Relaxed structures from a DFT study of these cases:
- bulk polar (Pca21) Hf0.5Zr0.5O2; ordered alloy, stress-free
- bulk bcc W; stress-free
- a shorted capacitor of polar (Pca21) Hf0.5Zr0.5O2 (001) between W(110) electrodes; 8 cation planes thick, ordered alloy, bcc W strained to fit the film, abrupt single-domain model

They can include metastable forms, forms that only their symmetry keeps from distorting, and reference structures, such as a clean host or a free molecule. Many lattices were held, and may come from another functional. Learned potentials proposed many of the starting structures, and made any amorphous part.

A periodic stack of film and electrode (21 Hf, 6 La, 93 O, 55 W and 21 Zr atoms), relaxed in r2SCAN+rVV10 with its third lattice vector free:
196
Lattice="5.2453 0 0 0.0046 15.1053 0 -1.8868 2.6138 32.3294" pbc="T T T"
Hf 5.098 10.025 0.045
O 3.374 0.941 0.642
O 0.758 6.609 0.579
O 3.386 11.003 0.627
O 0.756 1.547 0.74
O 3.445 5.978 0.758
O 0.82 11.61 0.798
O 1.4 8.977 1.084
O 4.008 13.607 1.118
O 1.369 14.09 1.139
O 3.999 3.528 1.154
O 1.355 4.033 1.152
O 4.031 8.617 1.175
Hf 0.151 7.6 2.42
Zr 2.745 10.019 2.438
Zr 2.766 15.057 2.427
Hf 0.152 2.607 2.451
Zr 2.778 4.921 2.48
Hf 0.152 12.708 2.456
O 1.907 6.651 3.126
O 4.534 0.927 3.178
O 1.912 1.636 3.174
O 4.543 5.956 3.205
O 4.515 11.008 3.16
O 1.891 11.689 3.206
O 3.848 3.579 3.716
O 1.198 3.977 3.712
O 3.811 8.639 3.687
O 1.163 8.997 3.658
O 3.828 13.672 3.689
O 1.195 14.058 3.701
Zr 2.439 2.594 5.001
Hf -0.179 4.942 4.996
Zr 2.442 7.635 4.966
Hf -0.19 9.985 4.959
Zr 2.442 12.678 4.992
Hf -0.187 15.019 4.978
O 3.301 0.885 5.679
O 0.667 1.606 5.695
O 3.298 5.926 5.663
O 0.681 6.641 5.697
O 3.315 10.966 5.681
O 0.675 11.669 5.704
O 4.011 3.578 6.242
O 1.368 3.974 6.24
O 4.02 8.614 6.233
O 1.377 9.013 6.221
O 4.02 13.645 6.241
O 1.37 14.044 6.241
Hf 0.144 2.611 7.51
Zr 2.765 4.966 7.513
Hf 0.159 7.659 7.505
Zr 2.779 9.991 7.513
Hf 0.154 12.677 7.512
Zr 2.776 15.019 7.519
O 4.535 0.914 8.226
O 1.911 1.636 8.181
O 4.543 5.961 8.204
O 1.907 6.679 8.208
O 4.535 10.991 8.246
O 1.913 11.699 8.204
O 3.838 3.593 8.754
O 1.194 3.983 8.756
O 3.848 8.621 8.782
O 1.201 9.025 8.782
O 3.845 13.649 8.776
O 1.203 14.044 8.775
Zr 2.446 2.596 10.025
Hf -0.18 4.959 10.021
Hf -0.18 15.002 10.041
Zr 2.437 7.653 10.058
Hf -0.184 9.977 10.06
Zr 2.449 12.661 10.054
O 3.304 0.884 10.73
O 0.672 1.599 10.727
O 3.299 5.934 10.701
O 0.681 6.641 10.783
O 3.313 10.957 10.765
O 0.685 11.664 10.773
O 4.016 3.591 11.26
O 1.374 3.966 11.26
O 4.016 8.611 11.339
O 1.373 9.016 11.338
O 4.026 13.636 11.311
O 1.378 14.033 11.304
Hf 0.141 2.621 12.529
Zr 2.752 4.968 12.542
Hf 0.17 7.664 12.604
Zr 2.796 9.988 12.621
Hf 0.173 12.674 12.593
Zr 2.788 15.009 12.574
O 1.873 1.605 13.255
O -0.741 5.982 13.283
O 1.898 6.672 13.316
O 1.924 11.697 13.307
O -0.722 16.04 13.305
O -0.696 10.987 13.357
O 3.843 3.572 13.757
O 1.199 4.006 13.76
O 3.892 13.636 13.84
O 1.248 14.061 13.84
O 3.884 8.604 13.911
O 1.24 9.042 13.903
Zr 2.36 2.611 15.084
Hf -0.275 4.915 15.069
Hf -0.2 15.022 15.115
Zr 2.377 7.665 15.194
Hf -0.219 9.93 15.198
Zr 2.443 12.711 15.158
O 1.022 6.279 15.983
O 3.658 6.288 16.01
O 1.104 11.309 16.007
O 3.743 11.33 16.02
O 1.065 16.343 16.028
O 3.683 16.365 15.973
O 0.997 3.737 16.207
O 3.639 3.803 16.21
O 1.146 13.853 16.344
O 3.798 13.915 16.347
O 1.074 8.771 16.474
O 3.716 8.827 16.471
La -0.288 2.511 17.71
La 2.316 4.968 17.715
La -0.272 7.317 17.735
La -0.167 12.553 17.728
La 2.419 15.216 17.735
La 2.408 10.231 17.771
O 2.178 2.711 18.483
O -0.551 4.77 18.511
O 2.737 12.597 18.476
W 2.914 12.632 20.445
W 2.083 2.919 20.492
W -0.71 4.491 20.506
W 1.104 8.537 20.73
W 1.618 5.796 20.785
W 3.909 7.201 20.799
W 3.51 9.885 20.775
W 0.542 11.271 20.763
W 0.115 14.001 20.764
W -0.304 16.745 20.801
W 2.537 15.343 20.856
W 3.006 5.047 22.848
W 3.504 2.378 22.859
W 0.632 3.711 22.867
W 0.137 6.444 22.877
W 2.524 7.843 22.903
W -0.342 9.22 22.916
W 2.045 10.617 22.881
W -0.828 11.96 22.914
W 1.553 13.313 22.921
W -1.304 14.655 22.9
W 1.107 16.094 22.906
W 2.053 3.028 25.089
W -0.803 4.392 25.074
W 1.581 5.77 25.072
W -1.29 7.145 25.079
W 1.084 8.525 25.111
W 3.469 9.891 25.116
W 0.614 11.257 25.113
W 3.004 12.642 25.119
W 0.148 14.017 25.126
W 2.53 15.393 25.118
W -0.335 16.748 25.095
W 3.466 2.34 27.338
W 0.597 3.696 27.27
W 3.011 5.081 27.262
W 0.136 6.444 27.273
W 2.507 7.836 27.312
W -0.345 9.212 27.33
W -0.823 11.928 27.311
W 1.562 13.309 27.314
W 1.095 16.082 27.343
W 2.04 10.551 27.355
W -1.285 14.729 27.356
W 2.01 3.108 29.433
W 1.528 5.673 29.354
W -1.234 7.175 29.364
W 3.069 12.66 29.449
W 0.24 13.959 29.385
W -0.914 4.382 29.547
W 0.58 11.124 29.541
W -0.345 16.866 29.545
W 1.102 8.424 29.562
W 3.389 9.742 29.582
W 2.533 15.281 29.6
O -0.523 12.586 30.803
O 2.314 11.326 30.902
O 1.464 16.82 30.907
O -1.21 5.957 31.062
O 1.397 6.847 31.082
O -1.316 15.997 31.156
Zr 0.511 5.222 32.238
Hf 3.144 7.523 32.225
Zr 0.533 15.278 32.225
Zr 0.641 10.147 32.306
Hf 3.172 17.664 32.27

A periodic stack of film and electrode (21 Hf, 6 La, 93 O, 55 W and 21 Zr atoms), relaxed in r2SCAN+rVV10 with its third lattice vector free:
196
Lattice="5.2453 0 0 0.0046 15.1053 0 -2.1527 5.0433 32.453" pbc="T T T"
O 0.459 12.214 0.349
O 0.412 1.704 0.449
O 0.558 6.871 0.489
O 3.173 10.862 0.479
O 3.14 5.718 0.564
O 1.388 3.914 1.249
O 4.046 8.629 1.207
O 1.425 9.096 1.221
O 3.979 3.438 1.26
O 4.092 14.022 1.273
O 1.557 14.277 1.273
Zr 2.806 4.913 2.444
Hf 0.219 7.697 2.395
Zr 2.86 9.999 2.416
Hf 0.234 12.818 2.402
Hf 0.19 2.623 2.457
Zr 2.848 14.95 2.686
O 2.021 1.663 3.004
O 4.659 11.044 3.031
O 1.988 11.795 3.036
O 4.607 5.957 3.118
O 1.962 6.671 3.118
O 4.622 0.914 3.227
O 3.918 3.593 3.744
O 3.937 8.65 3.715
O 1.297 9.046 3.716
O 1.263 3.956 3.753
O 3.977 13.589 3.804
O 1.285 14.068 3.804
Zr 2.508 7.642 4.944
Hf -0.104 9.976 4.939
Zr 2.515 2.624 4.98
Hf -0.124 4.972 4.954
Zr 2.491 12.631 5.013
Hf -0.118 15.017 5.054
O 3.366 10.932 5.623
O 3.328 15.956 5.633
O 0.744 1.617 5.693
O 3.367 5.931 5.662
O 0.747 6.651 5.693
O 0.729 11.673 5.688
O 4.078 3.576 6.247
O 4.093 8.62 6.244
O 1.441 9.013 6.24
O 1.44 3.98 6.254
O 4.059 13.631 6.293
O 1.425 14.028 6.285
Hf 0.226 2.63 7.508
Zr 2.843 4.97 7.51
Hf 0.229 7.655 7.501
Zr 2.847 9.971 7.51
Hf 0.218 12.673 7.531
Zr 2.831 15.016 7.534
O 1.985 1.645 8.192
O 4.619 5.954 8.216
O 1.986 6.682 8.205
O 4.608 10.973 8.223
O 1.997 11.707 8.179
O 4.619 16.012 8.192
O 3.917 3.589 8.776
O 1.272 3.991 8.78
O 3.917 8.612 8.786
O 1.276 9.024 8.789
O 3.915 13.653 8.798
O 1.271 14.046 8.794
Zr 2.508 2.614 10.035
Hf -0.118 4.959 10.036
Hf -0.123 9.969 10.05
Zr 2.509 12.66 10.05
Hf -0.118 15.015 10.036
Zr 2.504 7.646 10.059
O 3.355 5.914 10.709
O 3.357 10.937 10.723
O 0.722 11.69 10.72
O 3.361 15.985 10.707
O 0.731 16.728 10.723
O 0.731 6.661 10.753
O 4.073 3.582 11.308
O 1.434 3.984 11.302
O 4.075 8.6 11.332
O 1.428 9.023 11.344
O 4.079 13.644 11.314
O 1.431 14.048 11.31
Hf 0.222 2.614 12.539
Zr 2.843 4.969 12.568
Hf 0.239 7.654 12.59
Zr 2.862 9.994 12.598
Hf 0.227 12.671 12.559
Zr 2.85 15.015 12.56
O -0.594 5.906 13.216
O 2.022 6.715 13.224
O -0.587 10.933 13.228
O 2.022 11.751 13.186
O -0.619 16.004 13.236
O 1.991 16.753 13.203
O 1.282 3.98 13.824
O 3.925 13.631 13.839
O 1.273 14.065 13.843
O 3.928 3.56 13.851
O 3.952 8.589 13.876
O 1.307 9.042 13.917
Zr 2.494 2.55 15.061
Hf -0.132 4.916 15.052
Zr 2.504 7.663 15.129
Hf -0.132 9.989 15.116
Zr 2.466 12.713 15.087
Hf -0.151 15.012 15.075
O 3.37 5.9 15.65
O 3.314 10.943 15.611
O 0.715 6.679 15.674
O 0.709 11.727 15.654
O 3.3 15.917 15.668
O 0.692 16.718 15.759
O 4.005 3.605 16.438
O 1.405 3.897 16.352
O 4.004 8.684 16.428
O 4.039 13.607 16.4
O 1.333 14.118 16.419
O 1.366 8.967 16.575
Hf 0.084 7.524 17.536
Zr 2.757 4.959 17.58
Zr 2.821 10.154 17.566
Hf 0.238 12.7 17.586
Hf 0.194 17.732 17.556
Zr 2.892 14.855 17.663
O 2.184 12.077 17.919
O 0.831 5.692 18.035
O -0.437 10.823 17.963
O 3.409 6.834 18.064
O -1.082 16.319 18.119
O 1.531 16.371 18.506
W 0.79 5.377 20.027
W -0.287 10.813 20.019
W 2.195 12.297 20.009
W 3.271 6.831 20.073
W 3.712 4.036 20.21
W -0.722 13.641 20.191
W 1.602 14.999 20.176
W -1.117 16.402 20.177
W 1.391 17.789 20.155
W 0.33 8.173 20.346
W 2.651 9.51 20.33
W 2.216 4.733 22.333
W 3.63 11.594 22.345
W 0.761 12.928 22.311
W 3.132 14.32 22.339
W 0.295 15.716 22.341
W 2.684 17.069 22.346
W -0.151 18.468 22.346
W -0.646 6.08 22.383
W 1.732 7.418 22.389
W -1.135 8.835 22.4
W 1.251 10.251 22.383
W -0.649 13.648 24.531
W 1.721 15.004 24.534
W 1.246 17.769 24.548
W 3.615 4.021 24.554
W 0.761 5.396 24.574
W 3.161 6.761 24.575
W 0.304 8.148 24.584
W 2.686 9.512 24.573
W -0.176 10.903 24.558
W 2.216 12.272 24.559
W -1.134 16.397 24.552
W 3.176 14.332 26.745
W 0.3 15.701 26.743
W 2.668 17.056 26.744
W 2.182 4.711 26.772
W -0.674 6.061 26.78
W 1.705 7.417 26.81
W -1.14 8.82 26.783
W 1.242 10.188 26.806
W -1.609 11.573 26.767
W 0.786 12.956 26.763
W -0.181 18.473 26.785
W 3.061 6.697 28.931
W 2.753 9.48 28.94
W -0.095 10.9 28.942
W 2.272 12.351 28.893
W -0.652 13.659 28.893
W 1.724 14.994 28.928
W -1.129 16.366 28.89
W 1.249 17.697 28.869
W -1.696 19.119 28.875
W 0.208 7.987 28.969
W 0.648 5.291 29.299
O 1.624 10.914 30.195
O 1.991 8.069 30.268
O -0.714 9.399 30.282
O 0.719 5.281 31.274
La -2.043 19.94 31.963
La 0.433 12.658 32.14
La 0.396 7.511 32.231
La 2.993 9.957 32.209
La 3.08 15.145 32.208
La 0.521 17.852 32.177
